Relaxed structures from a DFT study of an N dangling bond (backed by three Ga) near the interface of Si3N4 on the polar faces of GaN

They can include metastable forms and reference structures, such as a clean host or a free molecule. Learned potentials proposed many of the starting structures, and made any amorphous part.

A reaction's end (Ga75H22N146Si50, net moment 1 μB), relaxed in r2SCAN:
293
Lattice="11.4786 0 0 -0.4415 11.4701 0 -0.2932 -0.2245 23.9293" pbc="T T T"
H 7.248 10.29 0.023
N 10.16 1.234 0.443
N 0.035 6.628 0.535
N 9.185 4.404 0.684
N 1.685 0.443 0.839
N 6.994 1.965 0.796
N 3.842 2.708 0.839
N 0.765 3.569 0.834
N 6.137 4.978 0.768
N 10.535 9.639 0.779
N 4.303 11.086 0.777
N 3.067 5.758 0.878
N 8.313 7.355 0.929
N 5.282 8.075 0.914
N 2.155 8.856 1.048
N 7.418 10.402 1.011
Ga 8.739 2.5 1.249
Ga 10.144 7.841 1.345
Ga 9.23 10.977 1.315
Ga 6.531 0.273 1.444
Ga 0.4 1.686 1.358
Ga 5.693 3.17 1.409
Ga 10.951 4.875 1.416
Ga 4.76 6.259 1.425
Ga 1.784 7.004 1.355
Ga 0.824 10.204 1.385
Ga 3.375 0.896 1.454
Ga 2.586 4.071 1.472
Ga 7.851 5.561 1.46
Ga 3.944 9.34 1.503
Ga 7.013 8.613 1.569
N 0.357 1.745 3.336
N 8.799 2.506 3.268
N 10.97 4.833 3.337
N 10.112 7.848 3.309
N 9.221 10.94 3.296
N 6.537 0.198 3.399
N 3.477 0.947 3.405
N 5.657 3.26 3.369
N 2.573 3.998 3.412
N 7.879 5.55 3.381
N 4.821 6.315 3.392
N 1.697 7.082 3.359
N 3.927 9.367 3.43
N 0.811 10.132 3.373
N 7.012 8.613 3.471
Ga 1.684 0.458 3.992
Ga 10.094 1.238 3.991
Ga 7.016 1.996 3.959
Ga 3.905 2.732 4.031
Ga 0.804 3.511 4
Ga 9.214 4.267 3.982
Ga 6.108 5.027 4.023
Ga 3.031 5.801 3.986
Ga -0.051 6.601 4.017
Ga 8.359 7.334 4.019
Ga 2.127 8.864 4.013
Ga 10.528 9.648 3.978
Ga 7.459 10.43 4.009
Ga 5.24 8.08 4.065
Ga 4.35 11.163 4.062
N 7.01 1.988 5.93
N 9.218 4.275 5.933
N 3.025 5.804 5.95
N 10.53 9.648 5.937
N 1.69 0.46 5.963
N 10.096 1.224 5.955
N 3.905 2.743 5.98
N 0.811 3.511 5.955
N 6.119 5.032 5.963
N -0.064 6.583 5.963
N 8.348 7.344 5.959
N 5.231 8.094 5.997
N 2.133 8.876 5.966
N 7.457 10.416 5.96
N 4.346 11.162 6.003
Ga 6.563 0.21 6.602
Ga 3.448 0.967 6.625
Ga 0.381 1.733 6.626
Ga 8.766 2.493 6.586
Ga 5.677 3.243 6.594
Ga 2.579 4.023 6.601
Ga 10.982 4.789 6.592
Ga 7.888 5.553 6.565
Ga 4.787 6.298 6.602
Ga 1.716 7.087 6.592
Ga 10.107 7.878 6.603
Ga 7.009 8.626 6.578
Ga 3.897 9.371 6.611
Ga 0.812 10.152 6.619
Ga 9.218 10.913 6.611
N 8.761 2.497 8.538
N 5.669 3.237 8.544
N 10.994 4.791 8.543
N 7.882 5.566 8.501
N 4.79 6.288 8.547
N 1.72 7.089 8.534
N 6.999 8.628 8.521
N 6.55 0.195 8.562
N 3.447 0.968 8.579
N 0.391 1.728 8.598
N 2.579 4.019 8.559
N 10.112 7.905 8.551
N 3.894 9.357 8.55
N 0.819 10.15 8.591
N 9.217 10.91 8.57
Ga 9.207 4.301 9.129
Ga -0.051 6.601 9.138
Ga 8.337 7.355 9.121
Ga 5.236 8.083 9.14
Ga 10.088 1.228 9.197
Ga 6.995 1.98 9.19
Ga 3.899 2.751 9.218
Ga 0.835 3.515 9.243
Ga 6.131 5.017 9.158
Ga 3.015 5.801 9.199
Ga 2.136 8.86 9.222
Ga 7.446 10.398 9.189
Ga 4.32 11.142 9.176
Ga 1.709 0.443 9.285
Ga 10.549 9.681 9.284
N 8.346 7.377 11.035
N 10.065 1.243 11.136
N 9.199 4.341 11.051
N 6.143 4.985 11.107
N 3.006 5.802 11.143
N -0.058 6.635 11.057
N 5.247 8.047 11.075
N 4.278 11.094 11.111
N 6.994 1.961 11.156
N 3.897 2.758 11.172
N 0.829 3.527 11.239
N 2.147 8.833 11.178
N 7.431 10.394 11.156
N 1.72 0.429 11.267
N 10.556 9.743 11.316
Ga 6.478 0.155 11.714
Ga 8.775 2.564 11.697
Ga 10.961 4.868 11.653
Ga 7.872 5.623 11.715
Ga 4.798 6.252 11.703
Ga 10.093 7.898 11.73
Ga 6.999 8.587 11.702
Ga 3.933 9.283 11.75
Ga 5.669 3.218 11.776
Ga 1.676 7.051 11.816
Ga 3.492 0.965 11.864
Ga 0.352 1.712 11.854
Ga 2.604 4.053 11.923
Ga 9.128 11 11.869
Ga 0.93 10.104 12.01
H 3.773 1.121 13.445
H 0.207 1.518 13.39
N 6.101 -0.013 13.544
N 8.945 2.948 13.549
N 10.793 5.198 13.584
N 8.081 5.774 13.631
N 5.012 6.099 13.599
N 9.997 7.819 13.627
N 6.983 8.28 13.59
N 1.401 7.124 13.737
N 4.059 8.677 13.741
N 2.95 4.272 13.797
N 9.025 -0.011 13.93
N 5.578 3.131 13.863
H -0.016 4.534 14.003
N 1.567 9.812 13.956
H 6.55 3.379 14.087
Si 9.149 4.57 14.08
Si 8.4 7.418 14.146
H 4.263 9.615 14.123
Si 5.495 7.606 14.192
Si -0.219 6.835 14.262
H 0.444 2.655 14.448
Si 4.556 4.645 14.353
Si 2.383 8.332 14.479
H 9.323 10.962 14.48
Si 5.593 1.321 14.569
Si 6.958 11.167 14.614
Si 8.832 1.709 14.707
N 0.549 3.394 15.148
Si 0.893 10.593 15.249
N 7.253 1.367 15.273
Si 2.173 3.899 15.264
N 1.518 0.8 15.502
N 9.2 4.322 15.746
N 10.668 10.639 15.673
N 3.366 2.73 15.844
N 4.653 0.449 15.9
N 10.093 1.83 15.906
N 5.693 7.641 15.903
N 8.468 7.854 15.853
N 6.588 10.166 15.923
N -0.391 6.782 16.01
N 4.708 4.825 16.084
Si 10.61 3.453 16.17
N 2.803 8.035 16.166
Si -0.105 0.799 16.278
Si 3.018 1.169 16.277
H 9.041 5.111 16.359
N 1.951 5.247 16.395
Si 7.037 8.581 16.439
Si 9.803 7.578 16.895
Si 4.374 7.919 16.898
N 1.287 10.022 16.891
Si 5.27 10.857 16.915
Si 4.537 3.332 16.976
H 6.422 2.052 17.056
Si 0.496 5.745 17.148
Si 3.446 5.384 17.2
Si -0.365 10.191 17.295
N 4.247 9.569 17.527
N 11.07 4.202 17.61
Si 2.509 9.161 17.598
N 5.697 2.353 17.713
H 6.805 6.038 17.836
N 2.594 1.343 17.926
N 10.3 8.91 17.936
N -0.145 0.31 18
N 9.392 6.427 18.085
N 4.063 6.689 18.097
N 6.857 0.113 18.167
N 3.497 3.991 18.194
N 7.087 8.76 18.151
H 2.048 0.603 18.339
H 8.744 2.128 18.644
N 0.596 6.742 18.579
Si 7.922 5.983 18.792
Si 2.67 2.722 18.936
Si 7.373 10.354 18.877
Si 10.058 3.879 19.048
Si 5.918 1.269 19.145
N 9.641 2.197 19.118
N 8.351 4.417 19.332
N 2.102 8.842 19.329
Si 10.363 0.678 19.417
Si 10.561 6.506 19.372
N 8.978 10.667 19.502
Si 10.106 9.29 19.639
Si 6.5 8.118 19.715
Si 4.274 6.27 19.82
N 4.98 -0.064 19.944
Si 1.597 7.258 19.929
N 1.291 3.02 19.958
N 3.802 2.296 20.131
N 10.923 4.969 20.073
N 5.424 4.895 20.167
N 7.492 6.85 20.247
N 2.556 5.847 20.251
N 9.884 7.767 20.31
N 4.892 7.92 20.262
N 6.641 9.748 20.314
N 6.396 2.467 20.365
Si 7.114 4.029 20.435
N 2.138 0.314 20.504
Si 1.121 4.647 20.604
N -0.031 9.882 20.592
Si 1.714 10.058 20.577
Si 3.773 0.729 20.796
Si 4.892 3.361 20.756
Si 4.784 9.738 20.793
N 10.987 0.931 21.134
Si 1.129 1.594 21.051
H -0.391 10.692 21.112
N 0.682 7.352 21.53
Si 8.688 7.366 21.469
H 0.156 8.225 21.502
N 3.143 9.891 21.655
Si 7.258 10.089 21.916
N 8.364 0.28 22.148
N 7.369 4.287 22.174
N 0.778 4.828 22.317
N 8.2 8.739 22.323
N 4.521 3.634 22.417
N 9.545 6.023 22.361
N 5.528 10.141 22.401
H 7.564 0.819 22.504
N 4.078 0.933 22.474
Si 9.804 1.256 22.497
N 1.677 2.298 22.535
N 10.125 3.031 22.52
H 5.527 6.114 22.566
Si -0.164 6.236 22.637
H 3.312 7.592 22.555
Si 8.972 4.391 22.835
H 3.245 6.907 22.84
Si 5.796 4.715 22.946
Si 3.431 2.401 23.045
Si 0.385 3.351 23.04
Si 4.047 10.819 22.954
H 10.172 9.4 23.687
H 7.961 7.287 23.848
H 5.019 7.9 23.824

A reaction's end (Ga75H22N146Si50, net moment 1 μB), relaxed in r2SCAN:
293
Lattice="11.4786 0 0 -0.4415 11.4701 0 -0.2932 -0.2245 23.9293" pbc="T T T"
H 7.225 10.334 0.028
N 10.182 1.242 0.444
N 0.047 6.636 0.54
N 9.2 4.416 0.68
N 7.013 1.974 0.802
N 3.858 2.725 0.844
N 0.777 3.575 0.843
N 6.145 4.988 0.761
N 2.189 8.868 0.834
N 10.561 9.644 0.788
N 4.347 11.103 0.798
N 1.71 0.446 0.862
N 3.072 5.784 0.861
N 8.32 7.363 0.925
N 5.283 8.086 0.891
N 7.441 10.414 1.013
Ga 8.758 2.506 1.252
Ga 10.151 7.85 1.349
Ga 9.252 10.98 1.316
Ga 0.422 1.687 1.367
Ga 5.71 3.179 1.411
Ga 10.966 4.882 1.422
Ga 4.767 6.27 1.412
Ga 1.802 7.04 1.361
Ga 0.863 10.193 1.384
Ga 6.56 0.285 1.47
Ga 3.402 0.908 1.456
Ga 2.6 4.094 1.467
Ga 7.858 5.567 1.458
Ga 3.938 9.35 1.491
Ga 7.016 8.627 1.556
N 0.368 1.749 3.342
N 8.811 2.512 3.27
N 10.979 4.84 3.34
N 1.704 7.096 3.347
N 10.118 7.853 3.309
N 9.235 10.944 3.298
N 6.551 0.205 3.416
N 3.491 0.954 3.408
N 5.668 3.267 3.37
N 2.583 4.009 3.408
N 7.887 5.555 3.377
N 4.827 6.323 3.382
N 3.924 9.371 3.411
N 0.828 10.129 3.362
N 7.015 8.619 3.46
Ga 1.696 0.456 3.985
Ga 10.104 1.243 3.993
Ga 7.027 2.006 3.965
Ga 3.913 2.74 4.029
Ga 0.815 3.516 3.999
Ga 9.223 4.274 3.982
Ga 6.113 5.036 4.019
Ga 3.035 5.814 3.982
Ga -0.039 6.609 4.015
Ga 8.363 7.341 4.015
Ga 2.135 8.868 4.019
Ga 10.545 9.654 3.975
Ga 7.472 10.432 4.009
Ga 5.241 8.09 4.055
Ga 4.358 11.163 4.059
N 7.015 1.992 5.934
N 9.222 4.278 5.933
N 3.028 5.809 5.946
N 10.536 9.651 5.935
N 1.695 0.461 5.96
N 10.1 1.226 5.957
N 3.909 2.747 5.979
N 0.816 3.514 5.954
N 6.121 5.037 5.96
N -0.059 6.587 5.961
N 8.35 7.348 5.955
N 5.234 8.099 5.989
N 2.137 8.879 5.968
N 7.463 10.417 5.96
N 4.35 11.163 6.001
Ga 6.567 0.211 6.599
Ga 3.452 0.969 6.621
Ga 0.387 1.734 6.623
Ga 8.771 2.495 6.586
Ga 5.68 3.247 6.592
Ga 2.584 4.027 6.599
Ga 10.987 4.792 6.589
Ga 7.89 5.556 6.562
Ga 4.79 6.303 6.598
Ga 1.719 7.09 6.593
Ga 10.11 7.881 6.6
Ga 7.01 8.627 6.576
Ga 3.901 9.374 6.611
Ga 0.816 10.155 6.619
Ga 9.224 10.913 6.611
N 8.761 2.495 8.538
N 5.668 3.237 8.542
N 10.995 4.791 8.541
N 7.881 5.566 8.498
N 4.789 6.289 8.544
N 1.719 7.09 8.535
N 10.11 7.905 8.55
N 6.997 8.627 8.519
N 3.892 9.357 8.55
N 6.549 0.194 8.56
N 3.447 0.968 8.577
N 0.392 1.728 8.596
N 2.579 4.02 8.557
N 0.819 10.15 8.592
N 9.217 10.908 8.571
Ga 9.207 4.3 9.122
Ga -0.053 6.602 9.137
Ga 8.335 7.355 9.118
Ga 5.233 8.083 9.139
Ga 10.089 1.226 9.195
Ga 6.994 1.979 9.186
Ga 3.899 2.751 9.216
Ga 0.835 3.514 9.239
Ga 6.128 5.018 9.153
Ga 3.014 5.801 9.198
Ga 2.135 8.86 9.223
Ga 7.445 10.397 9.187
Ga 4.319 11.141 9.175
Ga 1.709 0.443 9.285
Ga 10.548 9.68 9.284
N 9.195 4.335 11.044
N 8.338 7.374 11.032
N 10.062 1.237 11.134
N 6.136 4.982 11.102
N 3 5.8 11.144
N -0.064 6.633 11.057
N 5.237 8.044 11.075
N 4.273 11.09 11.111
N 6.989 1.957 11.154
N 3.893 2.756 11.171
N 0.825 3.524 11.236
N 2.14 8.831 11.18
N 7.426 10.389 11.155
N 1.716 0.426 11.27
N 10.552 9.74 11.319
Ga 10.956 4.863 11.645
Ga 6.473 0.151 11.712
Ga 8.77 2.558 11.69
Ga 7.866 5.615 11.702
Ga 4.793 6.248 11.703
Ga 10.084 7.895 11.728
Ga 6.989 8.583 11.7
Ga 5.665 3.216 11.774
Ga 1.671 7.049 11.817
Ga 3.925 9.279 11.754
Ga 3.49 0.963 11.862
Ga 0.348 1.709 11.853
Ga 2.599 4.05 11.923
Ga 9.123 10.995 11.868
Ga 0.926 10.101 12.014
H 3.775 1.124 13.444
H 0.204 1.522 13.391
N 6.093 -0.02 13.541
N 8.938 2.937 13.541
N 10.781 5.187 13.575
N 8.065 5.754 13.617
N 5.001 6.091 13.598
N 9.975 7.805 13.625
N 6.962 8.266 13.587
N 1.388 7.118 13.739
N 4.042 8.667 13.747
N 2.942 4.263 13.799
N 9.015 -0.021 13.93
N 5.57 3.128 13.866
H -0.024 4.527 13.995
N 1.568 9.804 13.963
H 6.541 3.376 14.092
Si 9.138 4.557 14.069
Si 8.374 7.394 14.131
H 4.247 9.604 14.13
Si -0.233 6.823 14.249
Si 5.473 7.6 14.195
H 0.435 2.661 14.442
Si 4.546 4.641 14.357
Si 2.368 8.322 14.497
H 9.319 10.956 14.476
Si 5.583 1.316 14.563
Si 6.947 11.16 14.616
Si 8.824 1.701 14.702
N 0.542 3.392 15.151
N 7.244 1.36 15.269
Si 2.167 3.895 15.267
Si 0.907 10.587 15.258
N 1.531 0.795 15.502
N 10.678 10.648 15.645
N 9.188 4.315 15.739
N 8.423 7.804 15.841
N 4.639 0.447 15.892
N 10.089 1.829 15.894
N 3.353 2.732 15.858
N 5.655 7.641 15.908
N 6.565 10.155 15.92
N -0.406 6.763 15.995
N 4.698 4.828 16.089
Si 10.601 3.452 16.169
N 2.772 8.034 16.189
Si -0.1 0.806 16.255
Si 3.018 1.167 16.287
H 9.013 5.103 16.346
N 1.949 5.244 16.394
Si 7.009 8.566 16.431
Si 9.775 7.547 16.853
Si 4.336 7.928 16.906
N 1.271 10.008 16.922
Si 5.237 10.854 16.907
Si 4.528 3.338 16.98
H 6.417 2.061 17.057
Si 0.499 5.747 17.137
Si 3.438 5.385 17.211
Si -0.384 10.197 17.267
N 11.068 4.208 17.604
N 4.222 9.572 17.55
N 5.693 2.37 17.712
Si 2.482 9.168 17.694
N 10.218 8.916 17.833
N 2.602 1.323 17.94
H 6.816 6.05 17.867
N -0.164 0.314 17.973
N 6.804 0.124 18.136
N 9.409 6.438 18.1
N 4.048 6.692 18.111
N 7.073 8.76 18.144
N 3.489 3.988 18.207
H 2.119 0.557 18.388
N 0.622 6.765 18.558
H 8.729 2.15 18.712
Si 7.946 5.98 18.807
Si 7.31 10.376 18.84
Si 2.682 2.704 18.949
Si 10.076 3.886 19.049
Si 5.888 1.283 19.144
N 9.658 2.211 19.12
N 8.368 4.42 19.347
Si 10.367 0.683 19.4
Si 10.606 6.516 19.36
N 8.906 10.711 19.416
N 2.105 8.845 19.45
Si 9.961 9.314 19.477
Si 6.518 8.12 19.717
Si 4.289 6.272 19.832
Si 1.618 7.257 19.937
N 5.016 -0.061 19.959
N 1.309 3.003 19.98
N 3.828 2.256 20.126
N 10.953 4.981 20.065
N 5.44 4.891 20.167
N 2.568 5.843 20.279
N 7.554 6.882 20.255
N 9.906 7.822 20.281
N 4.931 7.901 20.288
N 6.669 9.75 20.317
N -0.157 9.972 20.292
N 6.41 2.467 20.363
Si 7.12 4.026 20.438
N 2.143 0.269 20.566
Si 1.145 4.637 20.617
Si 3.784 0.677 20.823
Si 4.899 3.349 20.754
Si 4.858 9.769 20.828
Si 1.677 10.008 20.866
N 10.992 0.921 21.13
Si 1.147 1.562 21.075
H -0.562 10.512 21.065
N 0.654 7.32 21.512
Si 8.727 7.389 21.489
H 0.123 8.182 21.504
N 3.312 9.923 21.69
Si 7.326 10.119 21.913
N 8.405 0.307 22.128
N 7.376 4.299 22.173
H 1.028 9.734 22.2
N 0.788 4.822 22.325
N 8.281 8.778 22.318
N 4.523 3.642 22.41
N 9.562 6.033 22.353
N 5.646 10.188 22.438
H 7.593 0.832 22.472
N 4.118 0.946 22.492
Si 9.83 1.267 22.499
N 10.141 3.038 22.519
N 1.689 2.291 22.552
H 5.513 6.124 22.56
Si -0.154 6.22 22.655
Si 8.98 4.395 22.834
Si 5.796 4.724 22.94
Si 4.152 10.848 22.979
Si 3.447 2.403 23.052
Si 0.402 3.348 23.052
H 1.939 8.671 23.741
H 10.201 9.405 23.696
H 7.972 7.284 23.844
H 5.025 7.915 23.8

A reaction's end (Ga75H22N146Si50, net moment 1 μB), relaxed in r2SCAN:
293
Lattice="11.4786 0 0 -0.4415 11.4701 0 -0.2932 -0.2245 23.9293" pbc="T T T"
H 7.242 10.314 0.023
N 10.157 1.237 0.449
N 0.03 6.635 0.538
N 9.183 4.408 0.684
N 6.989 1.97 0.798
N 3.839 2.713 0.84
N 0.76 3.575 0.837
N 6.131 4.985 0.764
N 10.529 9.648 0.815
N 4.296 11.09 0.776
N 1.673 0.456 0.906
N 3.06 5.771 0.862
N 8.306 7.36 0.926
N 5.263 8.083 0.894
N 7.411 10.41 1.013
N 2.142 8.866 1.073
Ga 8.734 2.504 1.25
Ga 9.221 10.984 1.328
Ga 6.523 0.279 1.447
Ga 0.386 1.704 1.381
Ga 5.69 3.177 1.409
Ga 10.947 4.882 1.417
Ga 4.752 6.266 1.413
Ga 1.78 7.012 1.356
Ga 10.135 7.846 1.352
Ga 0.812 10.207 1.447
Ga 3.378 0.908 1.469
Ga 2.583 4.083 1.466
Ga 7.845 5.566 1.457
Ga 3.933 9.347 1.507
Ga 7 8.618 1.558
N 8.793 2.511 3.27
N 10.965 4.84 3.339
N 10.106 7.853 3.316
N 9.214 10.947 3.307
N 6.531 0.204 3.402
N 3.477 0.954 3.417
N 0.347 1.756 3.355
N 5.653 3.266 3.369
N 2.569 4.005 3.409
N 7.874 5.555 3.378
N 4.815 6.322 3.384
N 1.691 7.087 3.364
N 3.922 9.373 3.435
N 0.806 10.14 3.412
N 7.004 8.617 3.463
Ga 1.681 0.472 4.004
Ga 10.085 1.245 4.002
Ga 7.011 2.002 3.961
Ga 3.902 2.741 4.034
Ga 0.8 3.522 4.006
Ga 9.209 4.273 3.982
Ga 6.103 5.035 4.02
Ga 3.028 5.808 3.987
Ga -0.056 6.607 4.021
Ga 8.351 7.339 4.018
Ga 2.126 8.865 4.025
Ga 10.516 9.652 3.993
Ga 7.451 10.433 4.01
Ga 5.235 8.084 4.065
Ga 4.347 11.168 4.069
N 7.006 1.991 5.932
N 9.214 4.279 5.934
N 10.524 9.652 5.948
N 1.687 0.466 5.973
N 10.09 1.228 5.964
N 3.901 2.748 5.983
N 0.808 3.517 5.959
N 6.115 5.036 5.961
N 3.022 5.808 5.95
N -0.068 6.587 5.967
N 8.343 7.348 5.959
N 5.228 8.097 5.997
N 2.13 8.879 5.975
N 7.452 10.418 5.962
N 4.343 11.165 6.01
Ga 6.56 0.214 6.605
Ga 3.446 0.972 6.63
Ga 0.377 1.739 6.631
Ga 8.761 2.498 6.59
Ga 5.673 3.248 6.595
Ga 2.576 4.028 6.605
Ga 10.978 4.793 6.595
Ga 7.883 5.556 6.564
Ga 4.784 6.302 6.603
Ga 1.712 7.089 6.596
Ga 10.101 7.881 6.607
Ga 7.005 8.628 6.581
Ga 3.895 9.374 6.616
Ga 0.809 10.156 6.624
Ga 9.212 10.916 6.617
N 8.758 2.499 8.541
N 5.667 3.239 8.545
N 10.992 4.792 8.545
N 7.88 5.567 8.501
N 4.788 6.29 8.548
N 1.717 7.09 8.537
N 6.997 8.629 8.522
N 6.548 0.197 8.564
N 3.445 0.97 8.583
N 0.388 1.731 8.602
N 2.577 4.021 8.562
N 10.109 7.907 8.554
N 3.892 9.359 8.553
N 0.817 10.151 8.595
N 9.214 10.912 8.575
Ga 9.204 4.303 9.129
Ga -0.054 6.603 9.14
Ga 8.334 7.356 9.123
Ga 5.234 8.084 9.142
Ga 10.085 1.23 9.199
Ga 6.992 1.981 9.191
Ga 3.898 2.753 9.221
Ga 0.833 3.516 9.246
Ga 6.129 5.019 9.158
Ga 3.013 5.802 9.201
Ga 2.134 8.861 9.224
Ga 7.443 10.399 9.191
Ga 4.318 11.143 9.179
Ga 1.707 0.445 9.288
Ga 10.546 9.682 9.287
N 8.345 7.376 11.036
N 10.064 1.242 11.137
N 9.198 4.339 11.051
N 6.142 4.984 11.107
N 3.006 5.801 11.145
N -0.059 6.634 11.058
N 5.246 8.046 11.076
N 4.277 11.093 11.113
N 6.993 1.96 11.157
N 3.897 2.757 11.174
N 0.828 3.527 11.241
N 2.146 8.832 11.179
N 7.43 10.393 11.157
N 1.718 0.429 11.27
N 10.555 9.743 11.319
Ga 6.477 0.154 11.715
Ga 8.774 2.563 11.697
Ga 10.96 4.866 11.652
Ga 7.871 5.621 11.714
Ga 4.797 6.25 11.704
Ga 10.093 7.897 11.731
Ga 6.999 8.586 11.702
Ga 5.669 3.217 11.777
Ga 1.676 7.05 11.815
Ga 3.933 9.282 11.751
Ga 3.491 0.964 11.866
Ga 0.351 1.711 11.855
Ga 2.604 4.052 11.926
Ga 9.127 10.999 11.871
Ga 0.931 10.103 12.011
H 3.772 1.119 13.447
H 0.205 1.518 13.392
N 6.103 -0.015 13.545
N 8.945 2.945 13.548
N 10.794 5.193 13.583
N 8.081 5.768 13.629
N 5.013 6.095 13.599
N 9.998 7.813 13.627
N 6.984 8.275 13.589
N 1.403 7.119 13.736
N 4.061 8.674 13.74
N 2.953 4.268 13.798
N 9.027 -0.015 13.929
N 5.581 3.128 13.863
H -0.014 4.528 14.001
N 1.573 9.808 13.954
H 6.553 3.376 14.086
Si 9.15 4.566 14.079
Si 8.4 7.411 14.143
H 4.265 9.61 14.123
Si 5.497 7.602 14.191
Si -0.217 6.828 14.26
H 0.448 2.654 14.447
Si 4.559 4.641 14.354
Si 2.386 8.327 14.477
H 9.327 10.959 14.478
Si 5.596 1.318 14.57
Si 6.961 11.163 14.614
Si 8.835 1.706 14.706
N 0.552 3.392 15.149
Si 0.899 10.591 15.245
N 7.256 1.363 15.273
Si 2.177 3.894 15.266
N 1.525 0.798 15.5
N 9.203 4.319 15.746
N 10.674 10.637 15.664
N 3.37 2.727 15.846
N 8.466 7.841 15.848
N 4.657 0.446 15.9
N 10.097 1.827 15.902
N 5.695 7.635 15.901
N 6.593 10.16 15.921
N -0.387 6.771 16.007
N 4.712 4.821 16.085
Si 10.613 3.45 16.17
N 2.807 8.028 16.164
Si -0.101 0.796 16.272
Si 3.022 1.165 16.278
H 9.042 5.106 16.36
N 1.956 5.243 16.396
Si 7.04 8.574 16.437
Si 9.803 7.565 16.884
Si 4.379 7.913 16.898
N 1.29 10.016 16.887
Si 5.274 10.852 16.912
Si 4.542 3.329 16.978
H 6.428 2.05 17.056
Si 0.502 5.739 17.148
Si 3.451 5.38 17.201
Si -0.363 10.186 17.285
N 4.252 9.565 17.521
N 11.075 4.195 17.611
Si 2.514 9.154 17.59
N 5.703 2.351 17.714
H 6.813 6.029 17.835
N 2.595 1.339 17.927
N 10.293 8.901 17.909
N -0.145 0.305 17.99
N 9.399 6.419 18.083
N 4.069 6.684 18.098
N 7.089 8.753 18.148
N 6.86 0.109 18.163
N 3.5 3.987 18.197
H 2.045 0.599 18.336
N 0.605 6.737 18.58
H 8.748 2.124 18.655
Si 7.93 5.975 18.791
Si 2.674 2.717 18.937
Si 7.373 10.348 18.872
Si 5.925 1.266 19.144
N 9.649 2.19 19.121
Si 10.066 3.872 19.05
N 8.359 4.411 19.335
N 2.128 8.828 19.319
Si 10.369 0.667 19.412
Si 10.569 6.499 19.368
N 8.978 10.659 19.488
Si 10.102 9.278 19.604
Si 6.507 8.111 19.715
Si 4.282 6.266 19.822
N 4.991 -0.065 19.943
Si 1.611 7.255 19.929
N 1.297 3.015 19.964
N 3.808 2.29 20.13
N 10.931 4.965 20.073
N 5.43 4.889 20.168
N 7.502 6.845 20.245
N 2.568 5.847 20.266
N 9.894 7.764 20.305
N 4.902 7.91 20.267
N 6.646 9.742 20.313
N 6.404 2.464 20.366
Si 7.117 4.029 20.436
N 2.147 0.308 20.509
N -0.018 9.886 20.491
Si 1.128 4.644 20.61
Si 1.728 10.05 20.555
Si 3.782 0.723 20.796
Si 4.898 3.355 20.755
Si 4.792 9.73 20.793
N 10.992 0.919 21.137
Si 1.132 1.585 21.053
H -0.387 10.663 21.052
N 0.696 7.358 21.536
Si 8.697 7.364 21.465
H 0.142 8.211 21.479
N 3.164 9.878 21.638
Si 7.266 10.083 21.915
N 8.369 0.275 22.147
N 7.365 4.295 22.175
N 0.779 4.824 22.321
N 8.21 8.735 22.321
N 4.521 3.626 22.416
N 9.551 6.021 22.358
N 5.539 10.138 22.403
H 7.566 0.815 22.491
N 4.075 0.925 22.476
Si 9.806 1.252 22.497
N 1.673 2.287 22.542
N 10.123 3.028 22.519
H 5.494 6.115 22.561
Si -0.158 6.236 22.641
Si 8.971 4.393 22.835
H 0.813 9.772 22.818
Si 5.787 4.718 22.941
Si 3.431 2.395 23.046
Si 0.382 3.347 23.042
Si 4.054 10.81 22.951
H 0.835 10.48 23.072
H 10.197 9.417 23.722
H 7.962 7.294 23.844
H 5.003 7.918 23.803
